Relaxed surfaces of NdMo2O7 (Cmcm)

Miller indices refer to the conventional cell with roughly a = 17.1 Å, b = 5.4 Å, c = 5.4 Å. A slab's termination, or an adsorbate's site, needn't be the most stable one. Unless it was free, the lattice is the bulk crystal's, which may come from another functional.

A (100) slab (8 Mo, 4 Nd and 28 O atoms), relaxed in r2SCAN with the first 16 atoms held:
40
Lattice="5.3709 0 0 0 5.4107 0 0 0 32.0702" pbc="T T F"
O 0 2.705 13.252
O 2.685 2.705 13.252
O 0 0 13.707
O 2.685 0 13.707
Mo 4.028 1.362 13.898
Mo 1.343 4.049 13.898
O 4.028 1.696 15.53
O 1.343 3.715 15.53
O 1.343 1.01 16.54
O 4.028 4.401 16.54
Mo 1.343 1.343 18.172
Mo 4.028 4.067 18.172
O 0 2.705 18.364
O 2.685 2.705 18.364
O 0 0 18.818
O 2.685 0 18.818
O 4.028 1.68 7.754
O 1.343 3.731 7.754
Mo 4.028 1.364 9.386
Mo 1.343 4.047 9.386
O 0 0 9.578
O 2.685 0 9.578
O 0 2.705 10.033
O 2.685 2.705 10.033
O 4.028 1.026 11.647
Nd 1.343 1.319 11.646
Nd 4.028 4.092 11.646
O 1.343 4.385 11.647
Nd 4.028 1.386 20.424
O 1.343 1.68 20.423
O 4.028 3.731 20.423
Nd 1.343 4.024 20.424
O 0 0 22.037
O 2.685 0 22.037
O 0 2.705 22.493
O 2.685 2.705 22.493
Mo 1.343 1.341 22.684
Mo 4.028 4.069 22.684
O 1.343 1.026 24.316
O 4.028 4.385 24.316
